Relaxed structures: Fm-3m Al(110) on P-1 Ca2V2O7(101)

9 cells of Al(110) on 2 of Ca2V2O7(101), with [1-11] along [010]; the film is strained by +2.0% and −2.8% in the plane and +0.9% along its normal. The learned potential PET-MAD placed the film on the substrate, for up to three pairs of terminations. DFT then relaxed up to 6 Å on each side of the interface, with the rest of the substrate held and the rest of the film rigid, and the same atoms of each slab alone.

The interface (Al81Ca32O112V32), relaxed in r2SCAN+rVV10:
257
Lattice="6.9153 0 0 -0.6489 14.4357 0 0 0 50.4" pbc="T T F"
O 3.728 1.116 6.568
O 3.404 8.334 6.568
Ca 5.85 1.218 7.333
Ca 5.526 8.436 7.333
O 1.129 1.813 7.59
O 0.804 9.031 7.59
V 2.56 0.858 7.74
V 2.236 8.076 7.74
O 1.918 6.483 7.991
O 1.594 13.701 7.991
O 5.548 6.729 8.694
O 5.224 13.947 8.694
O 5.535 2.959 8.764
O 5.21 10.177 8.764
O 3.378 1.235 9.355
O 3.053 8.453 9.355
Ca 0.791 3.172 9.574
O 3.06 3.957 9.617
Ca 0.467 10.39 9.574
O 2.735 11.175 9.617
V 4.202 2.744 9.797
V 3.878 9.961 9.797
V 6.239 6.677 10.21
V 5.915 13.894 10.21
O 0.404 5.375 10.35
Ca 2.722 6.163 10.297
O 0.08 12.592 10.35
Ca 2.398 13.381 10.297
O 0.493 0.954 10.586
O 0.169 8.172 10.586
O 4.929 6.436 11.313
O 4.604 13.654 11.313
O 4.763 2.652 11.381
O 4.438 9.869 11.381
O 0.947 3.08 11.878
O 0.623 10.298 11.878
O 2.596 0.37 12.085
O 2.272 7.588 12.085
V 1.275 1.339 12.434
O 2.957 4.828 12.395
V 0.95 8.556 12.434
O 2.633 12.046 12.395
Ca 5.305 4.503 12.666
Ca 4.98 11.72 12.666
Ca 4.665 0.888 13.004
Ca 4.341 8.106 13.004
V 1.782 4.042 13.241
V 1.457 11.259 13.241
O 0.077 0.565 13.273
O -0.247 7.783 13.273
O 0.448 5.014 13.567
O 0.124 12.232 13.567
O 2.114 2.294 13.791
O 1.79 9.512 13.791
O 5.176 2.798 14.321
O 4.852 10.016 14.321
O 4.694 6.179 14.407
O 4.369 13.397 14.407
O 2.569 4.405 15.069
O 2.244 11.623 15.069
Ca -0.027 6.465 15.289
O 2.287 7.167 15.342
Ca -0.351 13.683 15.289
O 1.963 14.384 15.342
V 3.383 5.882 15.499
V 3.058 13.1 15.499
V 5.782 2.761 15.913
V 5.457 9.979 15.913
O -0.038 1.477 16.071
Ca 2.276 2.178 16.123
O -0.362 8.695 16.071
Ca 1.951 9.396 16.123
O 6.596 4.239 16.344
O 6.271 11.457 16.344
O 4.471 2.465 17.005
O 4.146 9.683 17.005
O 3.988 5.846 17.092
O 3.664 13.063 17.092
O 0.135 6.349 17.622
O -0.189 13.567 17.622
O 1.801 3.63 17.846
O 1.476 10.848 17.846
O 2.496 0.86 18.14
O 2.172 8.078 18.14
V 0.467 4.602 18.172
V 0.143 11.82 18.172
Ca 4.824 0.537 18.409
Ca 4.499 7.755 18.409
Ca 3.859 4.141 18.747
Ca 3.535 11.359 18.747
V 1.3 0.076 18.983
O 6.187 3.818 19.015
V 0.976 7.294 18.983
O 5.862 11.036 19.015
O -0.033 1.048 19.309
O -0.357 8.266 19.309
O 1.308 5.546 19.534
O 0.984 12.764 19.534
O 4.213 2.213 20.15
O 4.371 6.051 20.063
O 3.888 9.431 20.15
O 4.046 13.268 20.063
O 2.087 0.44 20.811
O 1.763 7.657 20.811
Ca 6.407 2.5 21.032
Ca 6.083 9.718 21.032
O 1.806 3.201 21.084
O 1.482 10.419 21.084
V 2.901 1.917 21.242
V 2.577 9.135 21.242
V 4.976 6.014 21.656
V 4.652 13.232 21.656
O 6.072 4.729 21.814
O 5.747 11.947 21.814
Ca 1.47 5.431 21.866
Ca 1.146 12.649 21.866
O 6.115 0.273 22.086
O 5.79 7.491 22.086
O 3.665 5.717 22.748
O 3.341 12.935 22.748
O 3.507 1.88 22.834
O 3.182 9.098 22.834
O 6.569 2.384 23.364
O 6.245 9.602 23.364
O 0.995 6.882 23.589
O 0.671 14.1 23.589
V -0.014 0.637 23.915
O 1.691 4.113 23.882
V -0.338 7.854 23.915
O 1.366 11.331 23.882
Ca 4.018 3.79 24.151
Ca 3.694 11.008 24.151
Ca 3.073 7.376 24.413
Ca 3.373 0.161 24.476
V 0.492 3.333 24.718
V 0.17 10.551 24.723
O 5.388 7.076 24.78
O 5.058 14.326 24.787
O 5.745 11.505 25.077
O 0.904 1.606 25.226
O 6.05 4.26 25.158
O 0.494 8.802 25.289
O 4.04 2.122 25.806
O 3.537 9.218 25.829
O 3.32 5.545 25.898
O 3.152 12.635 25.855
O 1.299 3.686 26.601
O 0.945 10.911 26.575
Ca 5.344 13.032 26.738
O 0.77 13.704 26.713
Ca 5.516 5.781 26.774
V 1.822 12.386 26.937
V 2.054 5.191 27.037
O 0.865 6.427 27.093
V 4.651 2.043 27.378
V 4.078 9.185 27.418
O 5.818 0.844 27.492
Ca 1.192 1.402 27.473
O 5.229 7.965 27.647
Ca 0.613 8.728 27.585
O 4.899 10.74 27.813
O 5.375 3.57 28.149
O 3.328 1.633 28.345
O 2.792 5.03 28.526
O 2.754 9.044 28.479
O 2.428 12.328 28.488
O 6.19 12.736 29.025
V 5.717 11.215 29.342
O 0.797 2.484 29.507
O 0.129 10.167 29.55
V 6.311 3.384 29.739
Ca 2.965 3.269 29.839
Ca 2.311 10.74 30.029
O -0.199 4.81 30.613
O 5.097 2.562 30.739
O 4.55 11.169 30.689
Al 0.099 5.165 32.37
Al 4.548 11.562 32.448
Al 4.978 2.033 32.459
Al 0.433 0.376 32.585
Al 4.654 6.797 32.604
Al 2.342 8.361 32.585
Al 0.019 9.931 32.649
Al 2.112 13.223 32.556
Al 2.497 3.627 32.796
Al 4.405 14.008 33.848
Al 2.711 1.176 33.917
Al 0.051 7.522 33.903
Al 4.618 9.213 33.934
Al 2.278 10.813 33.901
Al -0.149 12.37 33.896
Al 0.249 2.786 33.962
Al 4.831 4.397 33.967
Al 2.381 6.012 33.961
Al 0.4 0.362 35.329
Al 4.925 1.968 35.345
Al 2.326 8.415 35.341
Al 4.504 11.616 35.33
Al 2.131 13.198 35.317
Al 2.544 3.583 35.405
Al 0.168 5.18 35.356
Al 4.694 6.797 35.353
Al -0.014 9.99 35.355
Al 2.659 1.163 36.721
Al 0.276 2.771 36.739
Al 4.821 4.388 36.738
Al 2.438 6.001 36.737
Al 0.063 7.595 36.721
Al 4.604 9.207 36.724
Al 2.238 10.81 36.723
Al -0.143 12.403 36.714
Al 4.389 14.007 36.708
Al 0.39 0.377 38.115
Al 4.928 1.981 38.115
Al 2.551 3.585 38.115
Al 0.173 5.189 38.115
Al 4.712 6.793 38.115
Al 2.334 8.397 38.115
Al -0.043 10.001 38.115
Al 4.495 11.605 38.115
Al 2.118 13.209 38.115
Al 2.661 1.175 39.555
Al 0.284 2.779 39.555
Al 4.822 4.383 39.555
Al 2.445 5.987 39.555
Al 0.068 7.591 39.555
Al 4.606 9.195 39.555
Al 2.229 10.799 39.555
Al -0.148 12.403 39.555
Al 4.39 14.007 39.555
Al 0.396 0.374 40.944
Al 4.934 1.978 40.944
Al 2.556 3.582 40.944
Al 0.179 5.186 40.944
Al 4.717 6.79 40.944
Al 2.34 8.394 40.944
Al -0.037 9.998 40.944
Al 4.501 11.601 40.944
Al 2.124 13.206 40.944
Al 2.666 1.173 42.412
Al 0.289 2.777 42.412
Al 4.827 4.381 42.412
Al 2.45 5.985 42.412
Al 0.073 7.589 42.412
Al 4.611 9.193 42.412
Al 2.233 10.797 42.412
Al -0.144 12.401 42.412
Al 4.394 14.005 42.412
Al 0.399 0.372 43.753
Al 4.938 1.976 43.753
Al 2.56 3.58 43.753
Al 0.183 5.183 43.753
Al 4.721 6.787 43.753
Al 2.344 8.391 43.753
Al -0.033 9.995 43.753
Al 4.505 11.599 43.753
Al 2.128 13.203 43.753

The strained slab of Fm-3m Al(110) alone (Al81), relaxed in r2SCAN+rVV10:
81
Lattice="6.9153 0 0 -0.6489 14.4357 0 0 0 25.6" pbc="T T F"
Al 0.398 0.382 7.251
Al 4.936 1.986 7.251
Al 2.558 3.59 7.251
Al 0.181 5.194 7.251
Al 4.719 6.797 7.251
Al 2.342 8.401 7.251
Al -0.035 10.005 7.251
Al 4.503 11.609 7.251
Al 2.126 13.213 7.251
Al 2.667 1.184 8.62
Al 0.289 2.788 8.62
Al 4.827 4.392 8.62
Al 2.45 5.996 8.62
Al 0.073 7.6 8.62
Al 4.611 9.204 8.62
Al 2.234 10.808 8.62
Al -0.143 12.412 8.62
Al 4.395 14.016 8.62
Al 0.397 0.382 10.021
Al 4.935 1.986 10.021
Al 2.558 3.59 10.021
Al 0.181 5.194 10.021
Al 4.719 6.798 10.021
Al 2.342 8.402 10.021
Al -0.035 10.006 10.021
Al 4.503 11.61 10.021
Al 2.126 13.214 10.021
Al 2.666 1.184 11.401
Al 0.289 2.788 11.401
Al 4.827 4.392 11.401
Al 2.45 5.996 11.401
Al 0.072 7.6 11.401
Al 4.611 9.204 11.401
Al 2.233 10.808 11.401
Al -0.144 12.412 11.401
Al 4.394 14.016 11.401
Al 0.396 0.383 12.794
Al 4.934 1.987 12.794
Al 2.557 3.591 12.794
Al 0.18 5.195 12.794
Al 4.718 6.799 12.794
Al 2.341 8.403 12.794
Al -0.036 10.007 12.794
Al 4.502 11.611 12.794
Al 2.124 13.215 12.794
Al 2.668 1.181 14.234
Al 0.291 2.785 14.234
Al 4.829 4.389 14.234
Al 2.451 5.993 14.234
Al 0.074 7.597 14.234
Al 4.612 9.201 14.234
Al 2.235 10.805 14.234
Al -0.142 12.409 14.234
Al 4.396 14.013 14.234
Al 0.402 0.38 15.623
Al 4.94 1.984 15.623
Al 2.563 3.588 15.623
Al 0.186 5.191 15.623
Al 4.724 6.795 15.623
Al 2.346 8.399 15.623
Al -0.031 10.003 15.623
Al 4.507 11.607 15.623
Al 2.13 13.211 15.623
Al 2.672 1.179 17.091
Al 0.295 2.783 17.091
Al 4.833 4.387 17.091
Al 2.456 5.991 17.091
Al 0.079 7.595 17.091
Al 4.617 9.199 17.091
Al 2.24 10.803 17.091
Al -0.137 12.407 17.091
Al 4.401 14.011 17.091
Al 0.406 0.377 18.433
Al 4.944 1.981 18.433
Al 2.567 3.585 18.433
Al 0.19 5.189 18.433
Al 4.728 6.793 18.433
Al 2.35 8.397 18.433
Al -0.027 10.001 18.433
Al 4.511 11.605 18.433
Al 2.134 13.209 18.433
